Relaxed surfaces of CoPtNi2Si8 (P4/mmm)

Miller indices refer to the conventional cell with roughly a = 5.4 Å, c = 5.4 Å. A slab's termination, or an adsorbate's site, needn't be the most stable one. Unless it was free, the lattice is the bulk crystal's, which may come from another functional.

A (111) slab (4 Co, 8 Ni, 4 Pt and 32 Si atoms), relaxed in r2SCAN:
48
Lattice="7.6875 0 0 3.7513 6.7101 0 0 0 25.3443" pbc="T T F"
Si 0.003 0.002 7.224
Si 3.677 0.036 7.27
Si 1.826 3.192 7.27
Si 5.606 3.289 7.288
Pt 9.438 5.536 7.865
Co 3.73 2.188 7.983
Ni 7.563 2.184 7.954
Ni 5.596 5.535 7.954
Si 1.818 1.067 8.646
Si 5.637 1.133 8.718
Si 3.739 4.368 8.718
Si 7.459 4.376 8.738
Si 3.764 2.208 10.241
Si 7.48 2.23 10.273
Si 5.597 5.441 10.273
Si 9.395 5.511 10.32
Pt 1.784 1.047 11.115
Ni 5.627 1.025 11.069
Ni 3.64 4.412 11.069
Co 7.512 4.406 11.066
Si 5.601 3.285 11.78
Si 9.399 3.365 11.92
Si 7.524 6.562 11.92
Si 11.235 6.59 11.961
Si 5.606 0.927 13.424
Si 3.545 4.441 13.424
Si 7.522 4.412 13.383
Si 1.717 1.007 13.565
Pt 5.534 3.246 14.229
Ni 9.378 3.268 14.275
Ni 7.429 6.591 14.275
Co 11.245 6.596 14.278
Si 9.362 5.492 15.025
Si 3.554 2.085 15.104
Si 7.525 2.062 15.071
Si 5.472 5.562 15.071
Si 9.368 3.16 16.627
Si 7.33 6.635 16.627
Si 11.297 6.627 16.607
Si 5.499 3.226 16.698
Co 3.587 2.104 17.361
Ni 7.443 2.109 17.39
Ni 5.473 5.467 17.39
Pt 9.319 5.467 17.479
Si 1.711 1.004 18.057
Si 5.492 1.1 18.075
Si 3.64 4.256 18.075
Si 7.314 4.291 18.121

A (110) slab (3 Co, 6 Ni, 3 Pt and 24 Si atoms), relaxed in r2SCAN with the first 12 atoms held:
36
Lattice="5.3701 0 0 0 7.7794 0 0 0 24.0286" pbc="T T F"
Si 1.375 3.89 11
Si 3.995 3.89 11
Ni 2.685 1.945 11.084
Ni 2.685 5.835 11.084
Si 1.375 0 11.168
Si 3.995 0 11.168
Co 0 0 13.029
Si 1.375 1.861 13.029
Si 3.995 1.861 13.029
Pt 0 3.89 13.029
Si 1.375 5.919 13.029
Si 3.995 5.919 13.029
Si 1.327 0 7.035
Si 4.043 0 7.035
Ni 2.685 1.971 7.228
Si 1.251 3.89 7.234
Si 4.119 3.89 7.234
Ni 2.685 5.809 7.228
Si 1.372 2.045 9.087
Si 3.998 2.045 9.087
Si 1.372 5.734 9.087
Si 3.998 5.734 9.087
Pt 0 0 9.201
Co 0 3.89 9.224
Si 1.379 0 14.929
Si 3.991 0 14.929
Ni 2.685 1.932 14.887
Ni 2.685 5.847 14.887
Si 1.375 3.89 15.105
Si 3.995 3.89 15.105
Pt 0 0 16.881
Si 1.448 2.03 16.929
Si 3.922 2.03 16.929
Co 0 3.89 16.851
Si 1.448 5.749 16.929
Si 3.922 5.749 16.929

A (101) slab (3 Co, 6 Ni, 3 Pt and 24 Si atoms), relaxed in r2SCAN with the first 12 atoms held:
36
Lattice="5.5009 0 0 0 7.6875 0 0 0 23.9099" pbc="T T F"
Ni 0 3.659 11.017
Si 1.316 5.601 10.953
Si 4.185 5.601 10.953
Co 0 7.503 11.017
Si 1.316 1.717 11.082
Si 4.185 1.717 11.082
Ni 2.75 1.691 12.939
Pt 2.75 5.534 12.939
Si 1.316 7.522 12.92
Si 4.185 7.522 12.92
Si 1.316 3.547 12.957
Si 4.185 3.547 12.957
Si 1.316 1.829 7.057
Si 4.185 1.829 7.057
Co 0 3.79 7.204
Si 1.487 5.638 7.19
Si 4.014 5.638 7.19
Ni 0 7.541 7.22
Si 1.302 3.769 9.01
Si 4.199 3.769 9.01
Pt 2.75 1.778 9.148
Si 1.318 7.461 9.071
Si 4.183 7.461 9.071
Ni 2.75 5.604 9.189
Co 0 3.557 14.786
Ni 0 7.447 14.788
Si 1.321 1.684 14.851
Si 4.18 1.684 14.851
Si 1.302 5.475 14.961
Si 4.199 5.475 14.961
Ni 2.75 5.479 16.738
Pt 2.75 1.621 16.785
Si 1.233 3.62 16.797
Si 4.267 3.62 16.797
Si 1.227 7.33 16.814
Si 4.274 7.33 16.814

A (221) slab (6 Co, 12 Ni, 6 Pt and 48 Si atoms), relaxed in r2SCAN with the first 28 atoms held:
72
Lattice="7.7794 0 0 3.8897 11.4229 0 0 0 25.271" pbc="T T F"
Si 3.89 6.848 10.688
Si 1.861 1.108 10.767
Si 5.919 1.108 10.767
Si 7.779 6.79 10.846
Pt 3.89 2.4 11.235
Co 7.779 2.4 11.235
Si 3.89 9.433 11.624
Si 1.861 3.693 11.703
Si 5.919 3.693 11.703
Si 7.779 9.375 11.783
Ni 5.835 10.636 12.15
Ni 9.724 10.636 12.15
Si 7.779 0.474 12.517
Si 5.919 6.157 12.596
Si 9.64 6.157 12.596
Si 3.89 0.417 12.675
Pt 3.89 7.449 13.064
Co 7.779 7.449 13.064
Si 7.779 3.059 13.453
Si 5.919 8.742 13.532
Si 9.64 8.742 13.532
Si 3.89 3.002 13.611
Ni 1.945 4.262 13.978
Ni 5.835 4.262 13.978
Si 7.779 5.523 14.345
Si 5.919 11.206 14.425
Si 9.64 11.206 14.425
Si 3.89 5.466 14.504
Si 2.024 2.517 7.314
Si 5.756 2.516 7.314
Pt 7.779 3.816 7.649
Co 3.89 3.753 7.682
Si 2.054 5.115 8.073
Si 5.725 5.115 8.074
Si 7.779 10.795 8.111
Si 3.89 10.68 8.184
Ni 1.928 0.559 8.536
Ni 5.851 0.559 8.537
Si 3.889 1.813 8.84
Si 5.722 7.423 8.919
Si 9.834 7.423 8.919
Si 7.779 1.765 8.982
Pt 7.78 8.72 9.38
Co 3.89 8.762 9.431
Si 3.889 4.405 9.798
Si 5.762 10.049 9.85
Si 9.798 10.049 9.85
Si 7.778 4.35 9.958
Ni 1.938 5.562 10.411
Ni 5.841 5.562 10.411
Co 3.89 1.075 14.8
Pt 7.78 1.096 14.82
Si 7.779 8.13 15.325
Si 2.055 2.327 15.355
Si 5.725 2.326 15.355
Si 3.889 8.093 15.467
Ni 5.842 9.361 15.817
Ni 9.717 9.361 15.817
Si 2.036 4.787 16.284
Si 5.745 4.787 16.285
Si 7.78 10.654 16.256
Si 3.89 10.574 16.392
Co 3.89 6.1 16.66
Pt 7.78 6.081 16.706
Si 5.739 7.388 17.033
Si 9.821 7.388 17.033
Si 3.89 1.574 17.093
Si 7.78 1.538 17.328
Ni 1.97 2.842 17.538
Ni 5.81 2.842 17.538
Si 3.89 4.148 17.886
Si 7.78 3.99 17.99

A (212) slab (6 Co, 12 Ni, 6 Pt and 48 Si atoms), relaxed in r2SCAN with the first 28 atoms held:
72
Lattice="7.6875 0 0 3.7513 11.6535 0 0 0 25.1818" pbc="T T F"
Si 2.087 1.438 10.738
Si 3.917 7.25 10.781
Si 7.891 7.238 10.816
Si 5.971 1.396 10.86
Ni 4.029 2.659 11.233
Co 7.872 2.659 11.233
Si 2.087 3.922 11.605
Si 3.917 9.734 11.649
Si 5.971 3.88 11.727
Si 7.891 9.722 11.684
Pt 5.904 11.082 12.14
Ni 9.748 11.082 12.14
Si 4.14 0.777 12.63
Si 7.854 0.79 12.595
Si 9.774 6.632 12.552
Si 5.971 6.589 12.674
Ni 4.029 7.852 13.046
Co 7.872 7.852 13.046
Si 9.774 9.116 13.419
Si 4.14 3.261 13.498
Si 7.854 3.274 13.463
Si 5.971 9.073 13.541
Pt 2.153 4.622 13.953
Ni 5.997 4.622 13.953
Si 6.023 0.171 14.365
Si 4.14 5.971 14.444
Si 7.854 5.983 14.409
Si 2.219 0.129 14.488
Si 5.872 2.894 7.308
Si 2.057 2.755 7.357
Co 3.923 4.02 7.707
Ni 7.829 4.044 7.727
Si 5.858 5.348 7.924
Si 2.054 5.353 8.124
Si 3.982 11.014 8.206
Si 7.69 11.033 8.153
Pt 5.924 0.748 8.523
Ni 2.084 0.717 8.557
Si 3.925 2.112 8.933
Si 5.828 7.844 8.859
Si 9.744 7.759 8.941
Si 7.919 2.09 8.974
Co 3.927 9.085 9.431
Ni 7.796 9.061 9.402
Si 3.911 4.58 9.832
Si 5.854 10.334 9.76
Si 7.917 4.577 9.894
Si 9.715 10.316 9.865
Ni 2.07 5.888 10.422
Pt 5.902 5.871 10.41
Co 4.13 1.412 14.778
Ni 7.947 1.411 14.785
Si 6.007 2.629 15.25
Si 2.218 2.574 15.339
Si 4.124 8.458 15.337
Si 7.847 8.473 15.307
Ni 5.982 9.837 15.774
Pt 9.833 9.861 15.801
Si 6.017 5.304 16.224
Si 7.823 11.227 16.243
Si 2.188 5.291 16.322
Si 4.141 11.219 16.286
Co 4.12 6.531 16.62
Ni 7.925 6.551 16.637
Si 9.896 7.738 17.024
Si 5.98 7.821 16.997
Si 4.034 1.887 17.086
Si 8.066 1.876 17.105
Pt 6.052 3.229 17.547
Ni 2.202 3.284 17.481
Si 4.061 4.617 17.847
Si 8.029 4.617 17.898
